Relaxed crystal structures

Ca3ZnFe12Ti16O48 (P1), relaxed in r2SCAN+U:
{"group": "P1", "cell": {"a": 10.584, "b": 10.59, "c": 10.555, "alpha": 120.19, "beta": 89.83, "gamma": 119.86}, "sites": [["Zn", "1a", 0.0771, 0.0845, 0.0194], ["Ca", "1a", 0.7623, 0.5126, 0.2589], ["Ca", "1a", 0.5001, 0.0016, 0.5019], ["Ca", "1a", 0.2554, 0.5123, 0.7535], ["Fe", "1a", 0.2564, 0.5038, 0.2602], ["Fe", "1a", 0.2424, -0.0018, 0.2572], ["Fe", "1a", 0.7684, 0.039, 0.2676], ["Fe", "1a", -0.0136, -0.0015, 0.4791], ["Fe", "1a", -0.0117, 0.5071, 0.5188], ["Fe", "1a", 0.5174, 0.5373, 0.5212], ["Fe", "1a", 0.7602, 0.5005, 0.7636], ["Fe", "1a", 0.751, -0.0067, 0.7412], ["Fe", "1a", 0.265, 0.0334, 0.7664], ["Fe", "1a", 0.5195, -0.0019, 0.0134], ["Fe", "1a", 0.4853, 0.4939, 0.0084], ["Fe", "1a", 0.0154, 0.5336, 0.0194], ["Ti", "1a", 0.3924, 0.2604, 0.1365], ["Ti", "1a", 0.1282, 0.2503, 0.3735], ["Ti", "1a", 0.8775, 0.2512, 0.1204], ["Ti", "1a", 0.8719, 0.7546, 0.125], ["Ti", "1a", 0.1265, 0.7556, 0.3834], ["Ti", "1a", 0.8797, 0.7591, 0.637], ["Ti", "1a", 0.6309, 0.7572, 0.3761], ["Ti", "1a", 0.6289, 0.2603, 0.3826], ["Ti", "1a", 0.8787, 0.257, 0.6306], ["Ti", "1a", 0.6301, 0.251, 0.8749], ["Ti", "1a", 0.3806, 0.2554, 0.6252], ["Ti", "1a", 0.3736, 0.7565, 0.6312], ["Ti", "1a", 0.6281, 0.7526, 0.882], ["Ti", "1a", 0.3807, 0.757, 0.1286], ["Ti", "1a", 0.129, 0.7613, 0.8821], ["Ti", "1a", 0.1238, 0.261, 0.8743], ["O", "1a", 0.7467, 0, 0.443], ["O", "1a", 0.5116, 0.5002, 0.3081], ["O", "1a", 0.2998, 0.4945, 0.4952], ["O", "1a", 0.9384, -0.0051, 0.2565], ["O", "1a", 0.9903, 0.7925, 0.3026], ["O", "1a", 0.2541, 0.698, 0.4427], ["O", "1a", 0.0479, 0.2609, 0.2101], ["O", "1a", 0.1964, 0.1936, 0.4944], ["O", "1a", 0.2399, 0.1791, 0.2328], ["O", "1a", 0.0041, 0.3095, 0.4988], ["O", "1a", 0.8113, 0.3083, 0.3076], ["O", "1a", 0.4462, 0.1827, 0.442], ["O", "1a", 0.4846, 0.495, 0.6931], ["O", "1a", 0.2578, -0.0018, 0.5552], ["O", "1a", 0.0509, 0.0034, 0.7824], ["O", "1a", 0.6954, 0.4999, 0.4901], ["O", "1a", 0.7471, 0.3014, 0.5557], ["O", "1a", 0.0119, 0.2031, 0.6899], ["O", "1a", 0.8105, 0.8102, 0.5027], ["O", "1a", 0.9415, 0.6843, 0.7451], ["O", "1a", 0.9908, 0.692, 0.496], ["O", "1a", 0.7364, 0.7917, 0.7418], ["O", "1a", 0.5525, 0.8041, 0.5526], ["O", "1a", 0.195, 0.6867, 0.6976], ["O", "1a", 0.2342, 0.0018, 0.9469], ["O", "1a", 0.006, 0.4985, 0.8054], ["O", "1a", 0.8025, 0.4951, -0.0016], ["O", "1a", 0.4434, -0.002, 0.7383], ["O", "1a", 0.486, 0.7903, 0.801], ["O", "1a", 0.7519, 0.6986, 0.9454], ["O", "1a", 0.5559, 0.2955, 0.7383], ["O", "1a", 0.6961, 0.2019, 0.0044], ["O", "1a", 0.7388, 0.1791, 0.734], ["O", "1a", 0.4983, 0.2996, -0.0034], ["O", "1a", 0.2995, 0.2959, 0.7994], ["O", "1a", 0.9405, 0.188, 0.9371], ["O", "1a", 0.9908, 0.4966, 0.1967], ["O", "1a", 0.7343, -0.0047, 0.0527], ["O", "1a", 0.5549, 0.0002, 0.2541], ["O", "1a", 0.1932, 0.501, 0.9898], ["O", "1a", 0.2585, 0.3201, 0.0617], ["O", "1a", 0.515, 0.2046, 0.193], ["O", "1a", 0.3074, 0.8028, 0.9946], ["O", "1a", 0.4489, 0.706, 0.2582], ["O", "1a", 0.4842, 0.676, 0.9872], ["O", "1a", 0.2509, 0.8046, 0.2522], ["O", "1a", 0.0534, 0.799, 0.0568], ["O", "1a", 0.6912, 0.6748, 0.1927]]}

Ca3CdFe12Ti16O48 (R3), relaxed in r2SCAN+U:
{"group": "R3", "cell": {"a": 10.566, "c": 25.951}, "sites": [["Ca", "3a", 0, 0, 0], ["Ca", "3a", 0, 0, 0.2503], ["Ca", "3a", 0, 0, 0.5001], ["Cd", "3a", 0, 0, 0.7487], ["Fe", "9b", 0.153, 0.8107, 0.0795], ["Fe", "9b", 0.155, 0.8129, 0.5797], ["Fe", "9b", 0.1547, 0.8128, 0.83], ["Fe", "9b", 0.1545, 0.8139, 0.3299], ["Ti", "3a", 0, 0, 0.1255], ["Ti", "3a", 0, 0, 0.3759], ["Ti", "3a", 0, 0, 0.6253], ["Ti", "3a", 0, 0, 0.8753], ["Ti", "9b", 0.0002, 0.4957, 0.1245], ["Ti", "9b", 0.0013, 0.4961, 0.3745], ["Ti", "9b", 0.0012, 0.4959, 0.6246], ["Ti", "9b", 0.0011, 0.4958, 0.8745], ["O", "9b", 0.0219, 0.1595, 0.1722], ["O", "9b", 0.0218, 0.1598, 0.4224], ["O", "9b", 0.0218, 0.1597, 0.6719], ["O", "9b", 0.0225, 0.1595, 0.9225], ["O", "9b", 0.0369, 0.2533, 0.7703], ["O", "9b", 0.0369, 0.257, 0.0206], ["O", "9b", 0.037, 0.2571, 0.2703], ["O", "9b", 0.0367, 0.2571, 0.5201], ["O", "9b", 0.0998, 0.7049, 0.3997], ["O", "9b", 0.1028, 0.704, 0.1502], ["O", "9b", 0.104, 0.7039, 0.9003], ["O", "9b", 0.1037, 0.7045, 0.65], ["O", "9b", 0.1652, 0.1356, 0.3348], ["O", "9b", 0.165, 0.1362, 0.5844], ["O", "9b", 0.1657, 0.1356, 0.0848], ["O", "9b", 0.167, 0.1376, 0.8358]]}

Ca3CuFe12Ti16O48 (P1), relaxed in r2SCAN+U:
{"group": "P1", "cell": {"a": 10.563, "b": 10.564, "c": 10.556, "alpha": 119.93, "beta": 89.98, "gamma": 119.98}, "sites": [["Cu", "1a", 0.0568, 0.045, 0.0537], ["Ca", "1a", 0.7556, 0.4988, 0.2501], ["Ca", "1a", 0.4955, -0.0089, 0.4937], ["Ca", "1a", 0.2522, 0.4978, 0.7521], ["Fe", "1a", 0.2613, 0.499, 0.2632], ["Fe", "1a", 0.2681, 0.0021, 0.2401], ["Fe", "1a", 0.731, -0.0362, 0.2312], ["Fe", "1a", 0.0144, -0.0042, 0.5129], ["Fe", "1a", -0.0073, 0.5063, 0.5151], ["Fe", "1a", 0.4844, 0.4697, 0.4822], ["Fe", "1a", 0.7686, 0.4959, 0.7693], ["Fe", "1a", 0.7606, -0.0033, 0.7364], ["Fe", "1a", 0.2333, -0.0361, 0.7284], ["Fe", "1a", 0.5153, -0.0043, 0.0127], ["Fe", "1a", 0.5211, 0.5053, -0.0144], ["Fe", "1a", -0.0332, 0.4308, -0.0354], ["Ti", "1a", 0.3774, 0.244, 0.1188], ["Ti", "1a", 0.1224, 0.242, 0.3751], ["Ti", "1a", 0.8757, 0.2398, 0.1264], ["Ti", "1a", 0.8835, 0.755, 0.1259], ["Ti", "1a", 0.1243, 0.741, 0.3657], ["Ti", "1a", 0.8708, 0.7425, 0.6274], ["Ti", "1a", 0.6256, 0.7458, 0.3737], ["Ti", "1a", 0.6304, 0.2498, 0.3764], ["Ti", "1a", 0.8775, 0.2413, 0.6145], ["Ti", "1a", 0.6177, 0.2398, 0.8758], ["Ti", "1a", 0.3769, 0.2485, 0.6255], ["Ti", "1a", 0.3789, 0.7472, 0.6251], ["Ti", "1a", 0.6292, 0.7434, 0.8671], ["Ti", "1a", 0.3694, 0.7391, 0.1222], ["Ti", "1a", 0.1265, 0.7537, 0.8787], ["Ti", "1a", 0.1309, 0.2413, 0.8749], ["O", "1a", 0.7384, 0.0024, 0.4457], ["O", "1a", 0.503, 0.5011, 0.3023], ["O", "1a", 0.3036, 0.5008, 0.4985], ["O", "1a", 0.9423, 0.0021, 0.2479], ["O", "1a", 0.9901, 0.7938, 0.3015], ["O", "1a", 0.2563, 0.7019, 0.4429], ["O", "1a", 0.0533, 0.2897, 0.2364], ["O", "1a", 0.1937, 0.2034, 0.5106], ["O", "1a", 0.2621, 0.2024, 0.261], ["O", "1a", 0.0156, 0.3231, 0.5148], ["O", "1a", 0.811, 0.319, 0.3072], ["O", "1a", 0.4509, 0.1949, 0.4494], ["O", "1a", 0.4868, 0.4989, 0.6911], ["O", "1a", 0.2523, 0.0005, 0.5532], ["O", "1a", 0.055, -0.0023, 0.7432], ["O", "1a", 0.6935, 0.499, 0.4841], ["O", "1a", 0.7474, 0.3009, 0.5556], ["O", "1a", 0.0058, 0.2001, 0.6939], ["O", "1a", 0.8035, 0.8015, 0.4955], ["O", "1a", 0.9401, 0.6813, 0.7407], ["O", "1a", 0.9968, 0.692, 0.4938], ["O", "1a", 0.7554, 0.8097, 0.7542], ["O", "1a", 0.5571, 0.8189, 0.5563], ["O", "1a", 0.1979, 0.6991, 0.6983], ["O", "1a", 0.2473, 0.0026, 0.94], ["O", "1a", 0.0055, 0.5034, 0.8151], ["O", "1a", 0.8171, 0.5031, 0.0015], ["O", "1a", 0.4476, 0.002, 0.7379], ["O", "1a", 0.4882, 0.7926, 0.8024], ["O", "1a", 0.7399, 0.6814, 0.9406], ["O", "1a", 0.5548, 0.301, 0.7478], ["O", "1a", 0.6951, 0.2065, 0.011], ["O", "1a", 0.7604, 0.2044, 0.7592], ["O", "1a", 0.5162, 0.323, 0.0145], ["O", "1a", 0.3083, 0.319, 0.8101], ["O", "1a", 0.9427, 0.2077, 0.9415], ["O", "1a", 0.992, 0.4986, 0.1851], ["O", "1a", 0.7417, -0.0031, 0.0521], ["O", "1a", 0.5563, 0.0007, 0.2534], ["O", "1a", 0.1872, 0.4987, 0.9893], ["O", "1a", 0.2376, 0.292, 0.055], ["O", "1a", 0.504, 0.1953, 0.1921], ["O", "1a", 0.3032, 0.8035, 0.9991], ["O", "1a", 0.4418, 0.7017, 0.258], ["O", "1a", 0.4937, 0.691, 0.9961], ["O", "1a", 0.2632, 0.8204, 0.2623], ["O", "1a", 0.0582, 0.8323, 0.057], ["O", "1a", 0.6979, 0.6986, 0.1967]]}

Ca3CoFe12Ti16O48 (P1), relaxed in r2SCAN+U:
{"group": "P1", "cell": {"a": 10.611, "b": 10.549, "c": 10.542, "alpha": 119.74, "beta": 90.23, "gamma": 119.94}, "sites": [["Co", "1a", 0.0783, 0.0191, -0.0016], ["Ca", "1a", 0.7627, 0.5097, 0.2506], ["Ca", "1a", 0.5, 0.0006, 0.498], ["Ca", "1a", 0.2553, 0.4987, 0.7445], ["Fe", "1a", 0.2444, 0.5014, 0.2463], ["Fe", "1a", 0.2653, -0.0014, 0.2315], ["Fe", "1a", 0.7596, 0.0236, 0.2591], ["Fe", "1a", -0.0116, 0.0001, 0.4809], ["Fe", "1a", 0.0154, 0.502, 0.482], ["Fe", "1a", 0.5195, 0.5357, 0.5208], ["Fe", "1a", 0.7546, 0.4992, 0.7619], ["Fe", "1a", 0.7681, -0.003, 0.7287], ["Fe", "1a", 0.256, 0.0131, 0.7519], ["Fe", "1a", 0.491, -0.0001, -0.0036], ["Fe", "1a", 0.5181, 0.5017, -0.0207], ["Fe", "1a", -0.0128, 0.4683, -0.0126], ["Ti", "1a", 0.3928, 0.2674, 0.1312], ["Ti", "1a", 0.129, 0.2508, 0.3689], ["Ti", "1a", 0.8728, 0.2436, 0.1173], ["Ti", "1a", 0.8801, 0.7588, 0.121], ["Ti", "1a", 0.1268, 0.7545, 0.3706], ["Ti", "1a", 0.8782, 0.7473, 0.6268], ["Ti", "1a", 0.6295, 0.7521, 0.3686], ["Ti", "1a", 0.631, 0.2559, 0.3804], ["Ti", "1a", 0.8792, 0.2535, 0.6224], ["Ti", "1a", 0.6304, 0.2493, 0.8734], ["Ti", "1a", 0.3742, 0.2494, 0.6173], ["Ti", "1a", 0.3807, 0.7536, 0.6243], ["Ti", "1a", 0.6283, 0.757, 0.8748], ["Ti", "1a", 0.3801, 0.7497, 0.1247], ["Ti", "1a", 0.125, 0.7416, 0.8642], ["Ti", "1a", 0.1277, 0.2505, 0.8769], ["O", "1a", 0.7463, 0.0018, 0.4451], ["O", "1a", 0.5132, 0.503, 0.3089], ["O", "1a", 0.3071, 0.4998, 0.5038], ["O", "1a", 0.9412, 0.003, 0.2571], ["O", "1a", 0.9908, 0.7952, 0.298], ["O", "1a", 0.2506, 0.6989, 0.4457], ["O", "1a", 0.053, 0.3115, 0.2543], ["O", "1a", 0.1948, 0.2066, 0.5084], ["O", "1a", 0.2337, 0.1798, 0.2324], ["O", "1a", 0.0062, 0.3139, 0.5078], ["O", "1a", 0.8026, 0.3064, 0.3074], ["O", "1a", 0.4435, 0.1847, 0.4454], ["O", "1a", 0.4852, 0.4975, 0.6952], ["O", "1a", 0.2539, -0.0008, 0.5551], ["O", "1a", 0.0488, -0.0032, 0.7846], ["O", "1a", 0.6954, 0.4987, 0.4914], ["O", "1a", 0.7382, 0.2938, 0.5593], ["O", "1a", 0.0035, 0.1936, 0.694], ["O", "1a", 0.8108, 0.8107, 0.502], ["O", "1a", 0.9388, 0.6887, 0.7513], ["O", "1a", 0.9906, 0.6912, 0.4934], ["O", "1a", 0.7348, 0.7921, 0.7386], ["O", "1a", 0.5546, 0.8089, 0.5542], ["O", "1a", 0.1935, 0.6837, 0.6922], ["O", "1a", 0.2568, 0.0003, 0.938], ["O", "1a", 0.0108, 0.4998, 0.8082], ["O", "1a", 0.8106, 0.5035, -0.0018], ["O", "1a", 0.4486, 0.0019, 0.7413], ["O", "1a", 0.4844, 0.7961, 0.8077], ["O", "1a", 0.7369, 0.6878, 0.9447], ["O", "1a", 0.5524, 0.3024, 0.7488], ["O", "1a", 0.6914, 0.2101, 0.0163], ["O", "1a", 0.7464, 0.1897, 0.7462], ["O", "1a", 0.5113, 0.3196, 0.011], ["O", "1a", 0.3, 0.3008, 0.8055], ["O", "1a", 0.9381, 0.1995, 0.9429], ["O", "1a", 0.9896, 0.5007, 0.197], ["O", "1a", 0.7501, -0.0008, 0.0527], ["O", "1a", 0.5552, -0.0012, 0.2587], ["O", "1a", 0.1963, 0.4968, 1.0011], ["O", "1a", 0.2358, 0.2892, 0.0595], ["O", "1a", 0.4975, 0.1944, 0.1978], ["O", "1a", 0.2991, 0.8022, 1.0022], ["O", "1a", 0.4455, 0.7049, 0.2625], ["O", "1a", 0.4847, 0.6829, 0.9891], ["O", "1a", 0.2576, 0.8148, 0.2587], ["O", "1a", 0.0517, 0.8314, 0.0474], ["O", "1a", 0.6956, 0.6858, 0.195]]}

Ca3PbFe12Ti16O48 (R3), relaxed in r2SCAN+U:
{"group": "R3", "cell": {"a": 10.59, "c": 25.98}, "sites": [["Ca", "3a", 0, 0, 0], ["Ca", "3a", 0, 0, 0.2501], ["Ca", "3a", 0, 0, 0.5], ["Pb", "3a", 0, 0, 0.7502], ["Fe", "9b", 0.0072, 0.4886, 0.5031], ["Fe", "9b", 0.0076, 0.4888, 0.003], ["Fe", "9b", 0.0077, 0.4888, 0.7531], ["Fe", "9b", 0.009, 0.4885, 0.2538], ["Ti", "3a", 0, 0, 0.1248], ["Ti", "3a", 0, 0, 0.3745], ["Ti", "3a", 0, 0, 0.6238], ["Ti", "3a", 0, 0, 0.8757], ["Ti", "9b", 0.0018, 0.5054, 0.1258], ["Ti", "9b", 0.1623, 0.8285, 0.2089], ["Ti", "9b", 0.1628, 0.8282, 0.9588], ["Ti", "9b", 0.1635, 0.8268, 0.7085], ["O", "9b", 0.0282, 0.164, 0.4158], ["O", "9b", 0.0284, 0.1648, 0.9159], ["O", "9b", 0.0291, 0.1648, 0.1657], ["O", "9b", 0.0309, 0.1692, 0.6633], ["O", "9b", 0.0372, 0.2663, 0.2666], ["O", "9b", 0.0372, 0.2663, 0.5169], ["O", "9b", 0.0379, 0.2667, 0.0166], ["O", "9b", 0.0378, 0.2718, 0.7667], ["O", "9b", 0.1061, 0.7039, 0.3962], ["O", "9b", 0.1132, 0.7035, 0.8965], ["O", "9b", 0.1139, 0.703, 0.6464], ["O", "9b", 0.1141, 0.7041, 0.1466], ["O", "9b", 0.1588, 0.1366, 0.0779], ["O", "9b", 0.1595, 0.1369, 0.328], ["O", "9b", 0.1597, 0.1369, 0.5776], ["O", "9b", 0.1632, 0.1395, 0.8296]]}

Ca3HgFe12Ti16O48 (R3), relaxed in r2SCAN+U:
{"group": "R3", "cell": {"a": 10.571, "c": 25.965}, "sites": [["Ca", "3a", 0, 0, 0], ["Ca", "3a", 0, 0, 0.2502], ["Ca", "3a", 0, 0, 0.5003], ["Hg", "3a", 0, 0, 0.7499], ["Fe", "9b", 0.0068, 0.4877, 0.5038], ["Fe", "9b", 0.0088, 0.4861, 0.7542], ["Fe", "9b", 0.0087, 0.4882, 0.0035], ["Fe", "9b", 0.0086, 0.4886, 0.254], ["Ti", "3a", 0, 0, 0.1245], ["Ti", "3a", 0, 0, 0.3749], ["Ti", "3a", 0, 0, 0.6248], ["Ti", "3a", 0, 0, 0.8751], ["Ti", "9b", 0.1624, 0.828, 0.9591], ["Ti", "9b", 0.1625, 0.828, 0.2091], ["Ti", "9b", 0.1628, 0.8284, 0.4593], ["Ti", "9b", 0.1631, 0.8288, 0.7092], ["O", "9b", 0.0286, 0.1647, 0.9161], ["O", "9b", 0.0299, 0.165, 0.1656], ["O", "9b", 0.0301, 0.1654, 0.4157], ["O", "9b", 0.0297, 0.1683, 0.6638], ["O", "9b", 0.0371, 0.2661, 0.2666], ["O", "9b", 0.0374, 0.2677, 0.0168], ["O", "9b", 0.0377, 0.2672, 0.5171], ["O", "9b", 0.0386, 0.2748, 0.7675], ["O", "9b", 0.1131, 0.7032, 0.647], ["O", "9b", 0.1135, 0.7036, 0.1464], ["O", "9b", 0.113, 0.7036, 0.8967], ["O", "9b", 0.115, 0.7037, 0.3966], ["O", "9b", 0.1595, 0.1375, 0.3282], ["O", "9b", 0.1595, 0.137, 0.5778], ["O", "9b", 0.1596, 0.138, 0.0779], ["O", "9b", 0.1615, 0.1394, 0.8294]]}

Ca3MnFe12Ti16O48 (Cm), relaxed in r2SCAN+U:
{"group": "Cm", "cell": {"a": 14.956, "b": 14.945, "c": 10.558, "beta": 134.84}, "sites": [["Ca", "2a", 0, 0, 0], ["Ca", "4b", 0.0039, 0.2518, 0.5037], ["Mn", "2a", 0.5427, 0, 0.0489], ["Fe", "2a", 0.0104, 0, 0.4923], ["Fe", "2a", 0.2456, 0, 0.4972], ["Fe", "2a", 0.2659, 0, 0.0324], ["Fe", "2a", 0.5063, 0, 0.5011], ["Fe", "2a", 0.7473, 0, 0.4993], ["Fe", "2a", 0.7648, 0, 0.0285], ["Fe", "4b", 0.0102, 0.2499, 0.9918], ["Fe", "4b", 0.2479, 0.2352, 0.9961], ["Fe", "4b", 0.2653, 0.2498, 0.5324], ["Ti", "4b", 0.0022, 0.1225, 0.749], ["Ti", "4b", 0.0022, 0.1284, 0.2476], ["Ti", "4b", 0.0023, 0.3732, 0.2476], ["Ti", "4b", 0.0018, 0.3781, 0.753], ["Ti", "4b", 0.25, 0.3745, 0.7535], ["Ti", "4b", 0.2507, 0.1239, 0.7521], ["Ti", "4b", 0.2521, 0.1243, 0.2555], ["Ti", "4b", 0.2542, 0.3725, 0.2551], ["O", "2a", 0.0527, 0, 0.2987], ["O", "2a", 0.2363, 0, 0.2915], ["O", "2a", 0.2416, 0, 0.6883], ["O", "2a", 0.4373, 0, 0.6923], ["O", "2a", 0.5485, 0, 0.2815], ["O", "2a", 0.7413, 0, 0.3003], ["O", "2a", 0.7447, 0, 0.6884], ["O", "2a", 0.9433, 0, 0.7057], ["O", "4b", 0.0534, 0.2503, 0.8043], ["O", "4b", 0.0844, 0.1036, 0.6731], ["O", "4b", 0.0864, 0.3541, 0.1729], ["O", "4b", 0.0887, 0.148, 0.177], ["O", "4b", 0.0891, 0.3971, 0.6831], ["O", "4b", 0.1418, 0.4109, 0.9965], ["O", "4b", 0.1449, 0.1566, 0.4926], ["O", "4b", 0.145, 0.3449, 0.4925], ["O", "4b", 0.1482, 0.0951, 0.9955], ["O", "4b", 0.2335, 0.2503, 0.788], ["O", "4b", 0.2511, 0.2499, 0.1946], ["O", "4b", 0.3398, 0.0994, 0.9929], ["O", "4b", 0.3475, 0.3431, 0.495], ["O", "4b", 0.3487, 0.1564, 0.4957], ["O", "4b", 0.3494, 0.4074, 0.9945], ["O", "4b", 0.395, 0.1541, 0.7952], ["O", "4b", 0.3979, 0.3485, 0.7994], ["O", "4b", 0.3976, 0.402, 0.2968], ["O", "4b", 0.4016, 0.097, 0.3044], ["O", "4b", 0.4419, 0.2497, 0.1996]]}

Ca3Fe12CrTi16O48 (P1), relaxed in r2SCAN+U:
{"group": "P1", "cell": {"a": 10.58, "b": 10.588, "c": 10.574, "alpha": 119.89, "beta": 89.89, "gamma": 120.18}, "sites": [["Cr", "1a", -0.0159, -0.0724, -0.055], ["Ca", "1a", 0.7461, 0.4889, 0.241], ["Ca", "1a", 0.5, -0.0026, 0.4997], ["Ca", "1a", 0.2507, 0.4886, 0.745], ["Fe", "1a", 0.2539, 0.4967, 0.2574], ["Fe", "1a", 0.2655, 0.0044, 0.244], ["Fe", "1a", 0.7316, -0.0387, 0.2301], ["Fe", "1a", -0.0117, 0.0001, 0.4843], ["Fe", "1a", 0.0182, 0.5021, 0.4861], ["Fe", "1a", 0.4861, 0.4681, 0.4872], ["Fe", "1a", 0.7558, 0.4951, 0.761], ["Fe", "1a", 0.7625, 0.0037, 0.741], ["Fe", "1a", 0.2317, -0.037, 0.731], ["Fe", "1a", 0.5199, 0.0001, 0.0165], ["Fe", "1a", 0.4869, 0.4921, 0.0073], ["Fe", "1a", -0.0173, 0.4672, -0.0164], ["Ti", "1a", 0.3699, 0.2397, 0.1188], ["Ti", "1a", 0.1219, 0.2422, 0.3707], ["Ti", "1a", 0.8749, 0.2435, 0.1233], ["Ti", "1a", 0.8811, 0.7486, 0.1241], ["Ti", "1a", 0.1246, 0.7455, 0.3677], ["Ti", "1a", 0.868, 0.7413, 0.6147], ["Ti", "1a", 0.6207, 0.7405, 0.3713], ["Ti", "1a", 0.6309, 0.2469, 0.3744], ["Ti", "1a", 0.8752, 0.2448, 0.6174], ["Ti", "1a", 0.6187, 0.2403, 0.8726], ["Ti", "1a", 0.3721, 0.2425, 0.6249], ["Ti", "1a", 0.381, 0.7474, 0.6251], ["Ti", "1a", 0.626, 0.7459, 0.8684], ["Ti", "1a", 0.3705, 0.7391, 0.1219], ["Ti", "1a", 0.1307, 0.7436, 0.8761], ["Ti", "1a", 0.1243, 0.2414, 0.8745], ["O", "1a", 0.7457, -0.0006, 0.4437], ["O", "1a", 0.5088, 0.5003, 0.3077], ["O", "1a", 0.3084, 0.5015, 0.507], ["O", "1a", 0.9447, 0.0011, 0.2585], ["O", "1a", 0.9893, 0.7924, 0.3044], ["O", "1a", 0.2496, 0.6918, 0.4434], ["O", "1a", 0.0524, 0.3028, 0.2519], ["O", "1a", 0.1961, 0.2051, 0.5113], ["O", "1a", 0.2518, 0.1977, 0.2537], ["O", "1a", 0.015, 0.3216, 0.5156], ["O", "1a", 0.8082, 0.3211, 0.3088], ["O", "1a", 0.4475, 0.1968, 0.4479], ["O", "1a", 0.4944, 0.5011, 0.6992], ["O", "1a", 0.2593, -0.0011, 0.5546], ["O", "1a", 0.0534, -0.0009, 0.7677], ["O", "1a", 0.697, 0.5003, 0.491], ["O", "1a", 0.7396, 0.2929, 0.5552], ["O", "1a", 0.0012, 0.1936, 0.6936], ["O", "1a", 0.807, 0.8012, 0.4944], ["O", "1a", 0.9415, 0.7052, 0.7653], ["O", "1a", 1.0024, 0.699, 0.5046], ["O", "1a", 0.753, 0.812, 0.7526], ["O", "1a", 0.5564, 0.8177, 0.5553], ["O", "1a", 0.1961, 0.6972, 0.6981], ["O", "1a", 0.2342, -0.0012, 0.9453], ["O", "1a", 0.0052, 0.5008, 0.8053], ["O", "1a", 0.8034, 0.5008, 0.0005], ["O", "1a", 0.4442, -0.0016, 0.7396], ["O", "1a", 0.4896, 0.7934, 0.805], ["O", "1a", 0.7742, 0.7228, 0.9501], ["O", "1a", 0.5543, 0.298, 0.745], ["O", "1a", 0.695, 0.2056, 0.0107], ["O", "1a", 0.7487, 0.1936, 0.7492], ["O", "1a", 0.5096, 0.3119, 0.0115], ["O", "1a", 0.3019, 0.3107, 0.8042], ["O", "1a", 0.9461, 0.1999, 0.9483], ["O", "1a", 0.9912, 0.5013, 0.1946], ["O", "1a", 0.7433, 0.0013, 0.0568], ["O", "1a", 0.5565, -0.0001, 0.2548], ["O", "1a", 0.1944, 0.5004, 0.9897], ["O", "1a", 0.2558, 0.3135, 0.0596], ["O", "1a", 0.501, 0.193, 0.1936], ["O", "1a", 0.3081, 0.8004, 0.9955], ["O", "1a", 0.4439, 0.6998, 0.2578], ["O", "1a", 0.5002, 0.6905, 1.0003], ["O", "1a", 0.2637, 0.8171, 0.2626], ["O", "1a", 0.062, 0.8149, 0.0614], ["O", "1a", 0.6926, 0.6893, 0.1924]]}

Ca3Fe12Ti16VO48 (R3), relaxed in r2SCAN+U:
{"group": "R3", "cell": {"a": 10.547, "c": 26.066}, "sites": [["Ca", "3a", 0, 0, 0], ["Ca", "3a", 0, 0, 0.2457], ["Ca", "3a", 0, 0, 0.4966], ["Fe", "9b", 0.0042, 0.4867, 0.4982], ["Fe", "9b", 0.0081, 0.4862, 0.9994], ["Fe", "9b", 0.0125, 0.4892, 0.2506], ["Fe", "9b", 0.1501, 0.8121, 0.0754], ["Ti", "3a", 0, 0, 0.1211], ["Ti", "3a", 0, 0, 0.3722], ["Ti", "3a", 0, 0, 0.6206], ["Ti", "3a", 0, 0, 0.8776], ["Ti", "9b", 0.0012, 0.5057, 0.8714], ["Ti", "9b", 0.0067, 0.5055, 0.3714], ["Ti", "9b", 0.162, 0.8275, 0.9557], ["Ti", "9b", 0.1653, 0.8314, 0.4546], ["V", "3a", 0, 0, 0.7754], ["O", "9b", 0.0218, 0.1626, 0.4148], ["O", "9b", 0.0254, 0.1634, 0.9153], ["O", "9b", 0.0267, 0.1622, 0.1633], ["O", "9b", 0.0322, 0.2333, 0.7609], ["O", "9b", 0.0325, 0.171, 0.6572], ["O", "9b", 0.0364, 0.2741, 0.5124], ["O", "9b", 0.0377, 0.2656, 0.2634], ["O", "9b", 0.0399, 0.2731, 0.0153], ["O", "9b", 0.0909, 0.7074, 0.3915], ["O", "9b", 0.1079, 0.7006, 0.1441], ["O", "9b", 0.114, 0.7029, 0.6433], ["O", "9b", 0.1147, 0.7047, 0.8941], ["O", "9b", 0.1592, 0.136, 0.5726], ["O", "9b", 0.1591, 0.1395, 0.8268], ["O", "9b", 0.1599, 0.1366, 0.3268], ["O", "9b", 0.1642, 0.1305, 0.0754]]}
